Relaxed structures from a DFT study of the Si vacancy at the Si core of the Frank partial of vacancy type in SiC (P63mc)

They can include metastable forms and reference structures, such as a clean host or a free molecule. Learned potentials proposed many of the starting structures, and made any amorphous part.

The defect in the dipole's cell (C360Si359, charge +2), relaxed in r2SCAN:
719
Lattice="15.9459 -19.0004 0.0069 16.0182 19.0004 0.1043 0 0 12.3107" pbc="T T T"
Si 17.681 -13.543 0.03
C 17.705 -11.631 0.041
Si 15.929 -10.968 0.028
C 15.935 -9.075 0.036
C 14.209 -6.494 0.034
Si 5.334 2.977 0.035
C 5.352 4.903 0.047
Si 21.257 -10.874 0.061
C 21.254 -8.991 0.059
Si 19.472 -8.433 0.054
Si 24.8 -8.038 0.066
C 19.485 -6.55 0.063
Si 15.993 -5.935 0.054
Si 21.239 -5.871 0.069
C 16.047 -4.065 0.077
C 21.253 -4.012 0.082
Si 12.583 -3.357 0.062
Si 17.809 -3.441 0.087
Si 22.99 -3.345 0.071
C 17.887 -1.568 0.117
C 12.735 -1.53 0.13
Si 16.154 -0.941 0.12
Si 21.354 -0.931 0.131
C 16.137 0.925 0.145
Si 14.403 1.544 0.15
C 8.961 2.834 0.112
C 14.29 3.402 0.127
C 19.504 3.418 0.123
Si 26.541 3.46 0.105
Si 10.731 3.737 0.124
Si 21.262 3.975 0.117
Si 16.033 4.054 0.122
C 26.58 5.338 0.122
C 10.676 5.59 0.103
Si 7.103 5.753 0.079
C 21.275 5.842 0.094
C 16.005 5.927 0.106
Si 12.453 6.369 0.104
Si 17.767 6.571 0.102
C 7.12 7.652 0.072
C 12.463 8.245 0.091
C 17.766 8.464 0.088
Si 10.657 8.679 0.085
Si 15.99 9.075 0.088
C 10.662 10.558 0.07
Si 11.04 -0.901 0.16
C 28.258 -0.436 0.237
C 11.054 0.893 0.195
C 21.394 0.914 0.208
Si 19.598 1.551 0.161
Si 9.252 1 0.27
C 8.039 -3.352 1.343
C 25.37 0.444 1.324
Si 7.995 -5.251 1.436
C 16.753 -16.746 1.538
C 13.221 -14.028 1.539
C 9.718 -11.071 1.539
C 7.945 -8.381 1.499
Si 11.521 -8.154 1.537
C 11.538 -6.275 1.538
C 6.18 -5.664 1.487
C 2.638 -2.89 1.488
Si 4.463 -2.293 1.472
Si 24.244 -1.102 1.506
C 4.412 -0.327 1.527
Si 0.768 0.33 1.521
Si 27.258 0.532 1.522
Si 2.614 2.905 1.549
C 18.593 -14.183 1.571
Si 15.013 -13.48 1.553
Si 20.374 -13.486 1.59
C 15.035 -11.565 1.566
C 20.39 -11.572 1.596
Si 18.594 -10.985 1.584
Si 13.281 -10.817 1.553
C 18.597 -9.092 1.589
C 13.27 -8.929 1.558
C 23.926 -8.75 1.606
Si 16.829 -8.456 1.58
Si 22.12 -8.304 1.602
C 16.852 -6.569 1.592
C 22.124 -6.439 1.607
Si 18.618 -5.938 1.604
Si 13.357 -5.844 1.572
Si 23.875 -5.719 1.606
C 18.657 -4.066 1.622
C 13.423 -3.995 1.601
C 23.86 -3.904 1.602
Si 15.206 -3.426 1.618
Si 20.405 -3.406 1.626
Si 9.859 -3.054 1.554
Si 25.505 -2.976 1.595
C 29.136 -2.977 1.614
C 30.92 -0.315 1.625
Si 6.138 0.413 1.585
C 6.286 2.356 1.572
C 27.363 2.551 1.613
Si 29.176 3.035 1.629
Si 8.022 3.31 1.64
Si 23.867 3.825 1.606
C 8.013 5.207 1.625
C 23.92 5.667 1.61
C 13.363 5.832 1.644
C 18.637 5.93 1.641
Si 25.736 6.045 1.645
Si 9.77 6.093 1.638
Si 15.121 6.533 1.642
Si 20.412 6.506 1.632
C 9.792 7.972 1.625
Si 7.979 8.376 1.611
C 15.119 8.418 1.629
C 20.415 8.392 1.62
Si 23.985 8.732 1.617
Si 13.326 8.937 1.627
Si 18.655 9.079 1.623
C 13.318 10.835 1.614
C 18.646 10.981 1.613
Si 11.51 11.297 1.605
Si 22.206 11.419 1.608
Si 16.862 11.63 1.613
C 11.498 13.216 1.593
C 16.852 13.555 1.605
Si 13.231 14.066 1.606
Si 18.647 14.178 1.6
Si 14.984 16.741 1.604
C 15.303 -1.561 1.655
C 20.491 -1.542 1.661
C 10.018 -1.218 1.716
Si 13.585 -0.928 1.668
Si 18.742 -0.939 1.66
C 13.577 0.915 1.69
C 18.736 0.928 1.688
Si 11.842 1.492 1.72
Si 16.985 1.561 1.676
C 11.669 3.304 1.668
C 16.898 3.435 1.66
C 22.091 3.361 1.675
Si 13.408 3.983 1.662
Si 18.646 4.053 1.659
Si 22.216 1.516 1.835
C 8.821 -0.168 1.851
C 7.455 -0.675 2.169
Si 7.223 -2.537 2.827
Si 24.506 1.285 2.811
Si 8.856 -7.859 3.036
C 8.854 -5.964 2.998
Si 5.329 -4.94 3.025
C 5.373 -2.966 2.997
C 14.027 -16.689 3.065
Si 15.845 -16.088 3.079
C 15.896 -14.166 3.093
Si 17.686 -13.539 3.109
Si 12.369 -13.29 3.078
C 17.708 -11.628 3.12
C 12.377 -11.378 3.087
Si 15.932 -10.964 3.108
Si 21.257 -10.875 3.14
Si 10.632 -10.562 3.077
C 15.937 -9.073 3.115
C 21.253 -8.994 3.138
C 10.606 -8.675 3.073
Si 14.182 -8.369 3.102
Si 19.473 -8.431 3.132
Si 24.801 -8.045 3.148
C 14.209 -6.493 3.113
C 19.488 -6.545 3.141
C 24.807 -6.178 3.143
Si 15.994 -5.934 3.132
Si 21.244 -5.864 3.146
Si 10.684 -5.594 3.072
Si 26.526 -5.27 3.142
C 10.744 -3.731 3.098
Si 12.583 -3.356 3.14
Si 23.005 -3.315 3.129
C 26.499 -3.337 3.137
Si 28.172 -2.35 3.132
C 23.177 -1.411 3.096
C 1.691 -0.317 3.06
C 28.088 -0.273 3.108
Si 3.487 0.337 3.073
Si 29.965 0.355 3.143
C 3.544 2.263 3.09
Si 5.334 2.978 3.114
C 24.699 3.1 3.107
C 5.353 4.903 3.125
C 7.12 7.651 3.15
C 10.664 10.556 3.147
C 21.306 10.855 3.148
Si 19.543 11.592 3.15
C 14.158 13.477 3.146
C 19.543 13.521 3.139
Si 15.936 14.179 3.144
C 15.914 16.11 3.142
Si 17.727 16.752 3.139
C 16.048 -4.064 3.154
C 21.265 -3.997 3.156
Si 17.809 -3.44 3.163
C 17.886 -1.566 3.191
C 12.735 -1.529 3.206
Si 11.04 -0.9 3.237
Si 16.153 -0.94 3.195
Si 21.373 -0.912 3.196
C 16.14 0.926 3.211
Si 14.404 1.544 3.221
C 8.96 2.834 3.19
Si 26.541 3.339 3.158
C 14.289 3.402 3.201
C 19.487 3.422 3.205
Si 10.731 3.737 3.201
Si 21.241 3.994 3.203
Si 16.031 4.054 3.196
C 26.59 5.261 3.171
C 10.676 5.59 3.181
Si 7.103 5.753 3.157
C 16.004 5.926 3.181
C 21.266 5.856 3.176
Si 23.062 6.34 3.151
Si 12.454 6.368 3.181
Si 17.766 6.571 3.177
C 12.464 8.243 3.168
C 23.068 8.213 3.153
C 17.766 8.464 3.164
Si 10.658 8.677 3.162
Si 21.316 8.961 3.157
Si 15.99 9.074 3.165
C 15.978 10.977 3.154
Si 14.178 11.542 3.153
C 11.054 0.894 3.271
C 21.294 0.919 3.321
Si 9.252 1 3.347
Si 19.555 1.553 3.251
C 8.039 -3.352 4.42
C 25.258 0.464 4.439
Si 7.995 -5.251 4.514
C 16.752 -16.745 4.62
C 18.593 -14.184 4.65
C 13.217 -14.036 4.617
Si 15.011 -13.483 4.632
C 15.033 -11.568 4.642
C 9.722 -11.095 4.609
Si 13.278 -10.823 4.631
C 13.269 -8.933 4.635
C 7.947 -8.384 4.576
Si 11.522 -8.154 4.615
C 11.539 -6.275 4.616
C 6.18 -5.665 4.565
Si 9.859 -3.053 4.632
C 2.64 -2.89 4.566
Si 4.464 -2.294 4.551
Si 24.233 -1.104 4.616
C 4.414 -0.327 4.607
Si 0.751 0.331 4.595
Si 27.179 0.539 4.61
Si 2.614 2.904 4.629
Si 20.374 -13.486 4.669
C 20.39 -11.574 4.675
Si 18.594 -10.984 4.662
C 18.597 -9.092 4.667
C 23.924 -8.754 4.685
Si 16.83 -8.456 4.659
Si 22.12 -8.304 4.679
C 16.853 -6.569 4.67
C 22.123 -6.438 4.683
Si 18.618 -5.937 4.681
Si 13.357 -5.843 4.65
Si 23.871 -5.712 4.678
C 18.658 -4.065 4.697
C 13.423 -3.994 4.679
C 23.851 -3.891 4.672
Si 15.205 -3.425 4.695
Si 20.407 -3.405 4.7
Si 25.503 -2.976 4.678
C 29.115 -2.944 4.678
C 15.301 -1.56 4.73
C 20.501 -1.545 4.725
Si 13.584 -0.927 4.744
Si 18.742 -0.939 4.731
C 30.879 -0.309 4.69
Si 6.138 0.415 4.669
C 6.286 2.357 4.651
C 27.351 2.525 4.694
Si 29.169 3.029 4.709
Si 8.023 3.31 4.718
C 11.669 3.304 4.746
C 16.886 3.437 4.738
C 22.08 3.365 4.746
Si 23.867 3.801 4.662
Si 13.409 3.983 4.739
Si 18.631 4.059 4.736
C 8.013 5.207 4.704
C 23.921 5.65 4.677
C 13.364 5.831 4.722
C 18.631 5.935 4.718
Si 25.742 6.007 4.707
Si 9.771 6.093 4.716
Si 15.122 6.532 4.719
Si 20.403 6.519 4.708
C 9.793 7.972 4.703
Si 7.979 8.373 4.69
C 15.12 8.417 4.707
C 20.411 8.4 4.697
Si 23.988 8.727 4.691
Si 13.327 8.934 4.705
Si 18.652 9.081 4.701
C 13.319 10.83 4.692
C 18.645 10.983 4.691
Si 11.512 11.293 4.685
Si 22.206 11.417 4.685
Si 16.861 11.63 4.691
C 11.5 13.209 4.676
C 16.853 13.554 4.682
Si 13.224 14.076 4.678
Si 18.648 14.177 4.678
Si 14.971 16.749 4.677
C 10.019 -1.218 4.794
C 13.578 0.916 4.765
C 18.695 0.926 4.771
Si 11.842 1.492 4.797
Si 16.962 1.561 4.756
C 8.822 -0.167 4.928
Si 22.159 1.52 4.913
C 7.456 -0.675 5.247
Si 7.223 -2.538 5.905
Si 24.456 1.274 5.933
C 14.013 -16.694 6.146
Si 10.631 -10.57 6.149
C 10.605 -8.68 6.147
Si 8.855 -7.861 6.113
C 8.854 -5.966 6.075
Si 10.684 -5.594 6.15
Si 5.33 -4.94 6.103
C 5.374 -2.966 6.075
C 1.683 -0.317 6.131
Si 3.482 0.336 6.148
Si 15.835 -16.091 6.16
C 15.891 -14.169 6.172
Si 17.683 -13.542 6.187
Si 12.363 -13.3 6.158
C 17.706 -11.63 6.197
C 12.374 -11.386 6.165
Si 15.93 -10.967 6.186
Si 21.256 -10.876 6.218
C 15.936 -9.075 6.192
C 21.252 -8.995 6.215
Si 14.181 -8.372 6.179
Si 19.473 -8.432 6.21
Si 24.8 -8.046 6.223
C 14.209 -6.495 6.189
C 19.486 -6.547 6.219
C 24.805 -6.178 6.215
Si 15.993 -5.935 6.209
Si 21.241 -5.868 6.223
Si 26.524 -5.272 6.222
C 16.046 -4.065 6.231
C 21.259 -4.003 6.233
C 10.744 -3.73 6.176
Si 12.583 -3.356 6.218
Si 17.807 -3.441 6.238
Si 22.995 -3.32 6.208
C 26.494 -3.343 6.218
Si 28.158 -2.347 6.213
C 23.153 -1.419 6.181
C 28.036 -0.276 6.186
Si 29.935 0.353 6.223
C 3.541 2.262 6.17
Si 5.333 2.978 6.193
C 24.678 3.093 6.186
Si 26.523 3.322 6.241
C 5.352 4.903 6.204
C 26.583 5.247 6.247
Si 7.103 5.753 6.235
C 21.259 5.868 6.246
Si 23.059 6.343 6.217
C 7.12 7.651 6.229
C 12.464 8.243 6.246
C 23.067 8.215 6.225
C 17.766 8.466 6.243
Si 10.658 8.677 6.241
Si 21.316 8.962 6.234
Si 15.99 9.075 6.243
C 10.664 10.556 6.226
C 21.306 10.855 6.226
C 15.977 10.977 6.232
Si 14.177 11.542 6.227
Si 19.543 11.592 6.228
C 14.156 13.478 6.214
C 19.543 13.52 6.217
Si 15.934 14.18 6.218
C 15.91 16.111 6.212
Si 17.724 16.751 6.214
C 17.88 -1.568 6.262
C 12.736 -1.528 6.285
Si 11.041 -0.9 6.315
Si 16.149 -0.939 6.27
Si 21.354 -0.917 6.271
C 11.055 0.894 6.35
C 16.127 0.927 6.294
Si 14.396 1.545 6.301
Si 19.517 1.555 6.321
C 8.961 2.834 6.268
C 14.286 3.403 6.281
C 19.473 3.426 6.276
Si 10.731 3.737 6.279
Si 21.223 4.012 6.267
Si 16.028 4.055 6.276
C 10.677 5.59 6.259
C 16.003 5.927 6.261
Si 12.454 6.368 6.259
Si 17.765 6.573 6.257
C 21.243 0.914 6.386
Si 9.253 1 6.425
C 8.039 -3.352 7.498
C 6.18 -5.665 7.643
Si 7.995 -5.251 7.592
C 2.638 -2.891 7.642
Si 4.463 -2.294 7.627
C 25.22 0.453 7.595
C 16.74 -16.749 7.701
C 18.589 -14.185 7.728
C 13.208 -14.044 7.698
Si 15.002 -13.489 7.71
Si 20.371 -13.487 7.747
C 15.03 -11.572 7.72
C 9.72 -11.088 7.682
Si 18.592 -10.987 7.74
Si 13.275 -10.827 7.708
C 18.596 -9.094 7.745
C 13.268 -8.935 7.712
Si 16.828 -8.458 7.736
C 7.946 -8.385 7.653
Si 11.521 -8.157 7.691
C 16.85 -6.571 7.747
C 11.538 -6.277 7.692
Si 13.357 -5.844 7.727
C 23.849 -3.906 7.744
Si 9.859 -3.053 7.71
C 29.124 -2.974 7.739
Si 24.2 -1.121 7.712
C 4.411 -0.328 7.682
Si 0.748 0.328 7.667
Si 6.137 0.413 7.74
Si 27.146 0.531 7.742
C 6.286 2.356 7.728
Si 2.607 2.902 7.709
Si 23.842 3.834 7.719
C 23.911 5.672 7.745
Si 13.227 14.067 7.749
Si 14.971 16.742 7.749
C 20.388 -11.573 7.753
C 23.925 -8.751 7.763
Si 22.119 -8.305 7.757
C 22.121 -6.441 7.761
Si 18.615 -5.941 7.759
Si 23.871 -5.72 7.752
C 18.651 -4.07 7.775
C 13.423 -3.995 7.756
Si 15.206 -3.426 7.773
Si 20.396 -3.413 7.774
Si 25.494 -2.978 7.754
C 15.304 -1.56 7.81
C 20.469 -1.554 7.789
Si 13.586 -0.927 7.824
Si 18.724 -0.939 7.804
C 30.884 -0.315 7.756
C 13.577 0.916 7.848
Si 16.952 1.562 7.837
C 27.331 2.515 7.789
Si 29.148 3.017 7.795
Si 8.023 3.31 7.796
C 11.669 3.304 7.825
C 16.886 3.438 7.818
C 22.053 3.394 7.801
Si 13.408 3.983 7.819
Si 18.632 4.059 7.816
C 8.013 5.207 7.781
C 13.364 5.831 7.801
C 18.633 5.934 7.799
Si 25.736 6.016 7.78
Si 9.771 6.093 7.794
Si 15.122 6.533 7.799
Si 20.406 6.514 7.791
C 9.792 7.972 7.781
Si 7.979 8.375 7.768
C 15.12 8.418 7.785
C 20.413 8.398 7.778
Si 23.987 8.726 7.767
Si 13.326 8.936 7.783
Si 18.653 9.08 7.78
C 13.318 10.834 7.769
C 18.646 10.982 7.769
Si 11.51 11.296 7.766
Si 22.206 11.417 7.763
Si 16.861 11.631 7.768
C 11.496 13.213 7.758
C 16.851 13.555 7.758
Si 18.647 14.177 7.755
C 10.019 -1.218 7.872
C 18.679 0.927 7.851
Si 11.842 1.492 7.877
Si 22.096 1.548 7.929
C 8.821 -0.167 8.007
C 7.454 -0.675 8.326
Si 24.272 1.364 8.916
Si 7.222 -2.538 8.983
C 28.167 -0.431 9.081
Si 15.815 -16.099 9.243
C 15.882 -14.176 9.25
Si 12.353 -13.302 9.237
C 12.373 -11.384 9.244
Si 10.63 -10.568 9.225
C 10.605 -8.679 9.224
Si 8.855 -7.861 9.19
C 8.854 -5.966 9.153
Si 10.684 -5.595 9.227
Si 5.329 -4.94 9.18
C 5.373 -2.966 9.152
C 23.08 -1.483 9.222
C 1.683 -0.318 9.206
Si 3.481 0.335 9.224
C 3.541 2.261 9.245
C 24.652 3.135 9.229
Si 17.677 -13.546 9.265
C 17.703 -11.633 9.275
Si 15.927 -10.971 9.263
Si 21.256 -10.874 9.296
C 15.935 -9.077 9.27
C 21.253 -8.992 9.295
Si 14.181 -8.371 9.255
Si 19.471 -8.434 9.288
Si 24.799 -8.04 9.304
C 19.483 -6.551 9.297
C 14.208 -6.494 9.266
C 24.803 -6.169 9.297
Si 15.993 -5.935 9.286
Si 21.236 -5.873 9.301
Si 26.518 -5.259 9.305
C 16.046 -4.065 9.31
C 21.247 -4.014 9.31
C 10.744 -3.731 9.253
Si 12.583 -3.356 9.296
Si 17.808 -3.442 9.319
Si 22.979 -3.343 9.273
C 26.485 -3.321 9.3
Si 28.176 -2.376 9.275
C 17.885 -1.567 9.347
Si 21.318 -0.931 9.323
Si 29.94 0.332 9.3
C 29.999 2.287 9.338
C 8.961 2.834 9.345
Si 5.333 2.977 9.269
Si 26.487 3.34 9.326
C 5.352 4.902 9.281
C 26.569 5.27 9.316
C 10.676 5.59 9.337
Si 7.102 5.753 9.312
C 16.004 5.927 9.34
C 21.266 5.856 9.335
Si 23.062 6.34 9.301
Si 12.454 6.369 9.337
Si 17.767 6.572 9.337
C 7.12 7.652 9.306
C 12.463 8.245 9.324
C 23.069 8.213 9.306
C 17.766 8.465 9.322
Si 10.657 8.678 9.318
Si 21.317 8.961 9.314
Si 15.99 9.075 9.322
C 10.662 10.558 9.304
C 21.306 10.855 9.304
C 15.977 10.977 9.309
Si 14.178 11.543 9.305
Si 19.543 11.592 9.305
C 14.156 13.48 9.293
C 19.543 13.52 9.294
Si 15.934 14.18 9.295
C 15.909 16.11 9.289
Si 17.723 16.751 9.29
C 12.736 -1.529 9.363
Si 11.041 -0.9 9.393
Si 16.152 -0.939 9.353
C 11.055 0.894 9.428
C 16.133 0.927 9.381
C 21.234 0.907 9.435
Si 14.4 1.544 9.385
Si 19.517 1.552 9.395
C 14.288 3.402 9.361
C 19.483 3.423 9.358
Si 10.731 3.737 9.358
Si 21.239 3.996 9.351
Si 16.03 4.055 9.357
Si 9.252 1 9.503
C 8.039 -3.353 10.576
C 7.945 -8.383 10.732
C 6.179 -5.665 10.72
Si 7.995 -5.251 10.669
C 2.638 -2.89 10.72
Si 4.462 -2.294 10.705
Si 0.754 0.327 10.744
C 24.016 0.769 10.691
C 16.747 -16.75 10.773
C 18.59 -14.186 10.804
C 13.195 -14.052 10.776
Si 14.993 -13.497 10.786
Si 20.372 -13.487 10.823
C 15.028 -11.575 10.798
C 20.388 -11.574 10.83
C 9.719 -11.081 10.762
Si 18.592 -10.987 10.817
Si 13.278 -10.82 10.782
C 18.596 -9.095 10.822
C 13.269 -8.93 10.788
C 23.925 -8.75 10.84
Si 16.828 -8.458 10.813
Si 22.123 -8.297 10.835
Si 11.521 -8.155 10.768
C 16.851 -6.571 10.825
C 22.13 -6.427 10.839
C 11.538 -6.276 10.77
Si 18.615 -5.94 10.837
Si 13.357 -5.844 10.805
Si 23.881 -5.687 10.833
C 13.423 -3.995 10.834
C 23.864 -3.852 10.827
Si 9.859 -3.054 10.787
C 29.124 -2.964 10.828
Si 25.499 -2.869 10.828
Si 23.979 -1.064 10.79
C 4.412 -0.328 10.758
C 30.893 -0.319 10.836
Si 6.138 0.413 10.815
C 6.286 2.356 10.805
Si 2.61 2.902 10.783
Si 23.87 3.817 10.811
C 23.918 5.66 10.837
Si 7.979 8.376 10.845
Si 23.986 8.729 10.847
C 13.319 10.834 10.847
C 18.646 10.982 10.847
Si 11.511 11.297 10.841
Si 22.206 11.418 10.841
Si 16.861 11.631 10.846
C 11.5 13.212 10.83
C 16.851 13.555 10.836
Si 13.227 14.071 10.831
Si 18.646 14.177 10.833
Si 14.975 16.74 10.829
C 18.654 -4.068 10.855
Si 15.206 -3.426 10.851
Si 20.403 -3.412 10.858
C 15.304 -1.561 10.889
C 20.491 -1.547 10.886
C 10.018 -1.218 10.95
Si 13.586 -0.928 10.902
Si 18.738 -0.941 10.892
C 13.577 0.915 10.927
C 18.712 0.925 10.942
Si 22.185 1.467 10.931
Si 16.972 1.56 10.923
C 27.207 2.674 10.911
Si 29.076 2.972 10.882
Si 8.022 3.31 10.873
C 11.669 3.304 10.902
C 22.106 3.324 10.882
C 16.895 3.436 10.898
Si 13.409 3.983 10.897
Si 18.641 4.055 10.896
C 8.013 5.207 10.859
C 13.363 5.832 10.879
C 18.636 5.931 10.878
Si 25.738 6.029 10.86
Si 9.77 6.093 10.871
Si 15.122 6.533 10.876
Si 20.41 6.511 10.871
C 9.792 7.973 10.859
C 15.119 8.418 10.863
C 20.415 8.395 10.856
Si 13.326 8.936 10.86
Si 18.654 9.08 10.858
Si 11.842 1.492 10.955
C 8.82 -0.168 11.085
C 7.454 -0.675 11.403
Si 7.222 -2.538 12.06
Si 25.041 1.418 12.055
C 8.854 -5.965 12.231
C 5.372 -2.966 12.23
Si 15.83 -16.095 12.308
C 15.888 -14.171 12.325
Si 12.37 -13.274 12.313
C 12.382 -11.367 12.321
Si 10.63 -10.564 12.307
C 10.605 -8.677 12.303
Si 14.181 -8.37 12.333
Si 8.855 -7.86 12.268
Si 10.684 -5.595 12.305
Si 5.329 -4.939 12.258
C 10.744 -3.731 12.331
C 1.686 -0.317 12.285
Si 3.484 0.336 12.302
C 3.543 2.262 12.322
C 24.805 -6.167 12.371
Si 26.522 -5.255 12.367
C 26.495 -3.313 12.359
Si 28.198 -2.377 12.382
C 23.103 -1.487 12.383
Si 29.994 0.331 12.386
C 30.025 2.289 12.402
C 24.683 3.157 12.372
Si 23.066 6.34 12.384
C 23.07 8.213 12.386
Si 21.319 8.961 12.391
C 21.307 10.855 12.382
C 15.978 10.977 12.387
Si 14.178 11.543 12.384
Si 19.543 11.592 12.383
C 14.157 13.48 12.374
C 19.542 13.521 12.372
Si 15.935 14.18 12.375
C 15.912 16.11 12.37
Si 17.725 16.752 12.369
